Relaxed surfaces of AlFe6B6 (Cmmm)

Miller indices refer to the conventional cell with roughly a = 2.9 Å, b = 26.6 Å, c = 2.9 Å. A slab's termination, or an adsorbate's site, needn't be the most stable one. Unless it was free, the lattice is the bulk crystal's, which may come from another functional.

A (010) slab (2 Al, 12 B and 12 Fe atoms, net moment 23.3 μB), relaxed in r2SCAN:
26
Lattice="2.8838 0 0 0 5.8253 0 0 0 27.2246" pbc="T T F"
Al 0 0 7.091
Fe 1.442 1.457 8.718
Fe 1.442 4.368 8.718
B 0 2.913 9.213
B 0 0 9.308
B 0 1.465 10.273
B 0 4.361 10.274
Fe 1.442 0.001 10.94
Fe 1.442 2.913 10.911
Fe 0 1.462 12.489
Fe 0 4.363 12.49
B 1.442 0 13.11
B 1.442 2.913 13.109
B 1.442 1.456 14.115
B 1.442 4.369 14.115
Fe 0 0.006 14.735
Fe 0 2.907 14.735
Fe 1.442 1.456 16.314
Fe 1.442 4.368 16.284
B 0 0.008 16.951
B 0 2.904 16.952
B 0 4.369 17.917
B 0 1.456 18.012
Fe 1.442 0.001 18.506
Fe 1.442 2.912 18.507
Al 0 4.369 20.134

A (010) slab with Al3B4Fe6 beyond the crystal's formula (6 Al, 22 B and 24 Fe atoms, net moment 43.1 μB), relaxed in r2SCAN:
52
Lattice="2.8838 0 0 0 5.8253 0 0 0 40.3092" pbc="T T F"
Al 0 2.913 7.132
Al 0 0 7.691
Fe 1.442 1.57 8.773
Fe 1.442 4.255 8.773
B 0 2.913 9.365
B 0 1.375 10.26
B 0 4.45 10.26
Fe 1.442 0 10.906
Fe 1.442 2.913 10.957
Fe 0 1.457 12.479
Fe 0 4.369 12.479
B 1.442 0 13.101
B 1.442 2.913 13.123
B 1.442 1.453 14.117
B 1.442 4.372 14.117
Fe 0 0 14.723
Fe 0 2.913 14.724
Fe 1.442 1.456 16.311
Fe 1.442 4.369 16.311
B 0 0 16.94
B 0 2.913 16.94
B 0 1.456 17.921
B 0 4.369 17.921
Fe 1.442 0 18.548
Fe 1.442 2.913 18.547
Al 0 1.456 20.155
Al 0 4.369 20.155
Fe 1.442 0 21.762
Fe 1.442 2.913 21.761
B 0 1.457 22.389
B 0 4.369 22.389
B 0 0 23.369
B 0 2.913 23.37
Fe 1.442 1.457 23.998
Fe 1.442 4.369 23.998
Fe 0 0 25.585
Fe 0 2.913 25.586
B 1.442 1.459 26.192
B 1.442 4.366 26.192
B 1.442 0 27.186
B 1.442 2.913 27.208
Fe 0 1.456 27.83
Fe 0 4.369 27.83
Fe 1.442 0 29.352
Fe 1.442 2.913 29.403
B 0 1.538 30.049
B 0 4.288 30.049
B 0 0 30.944
Fe 1.442 1.342 31.536
Fe 1.442 4.483 31.536
Al 0 2.913 32.619
Al 0 0 33.178
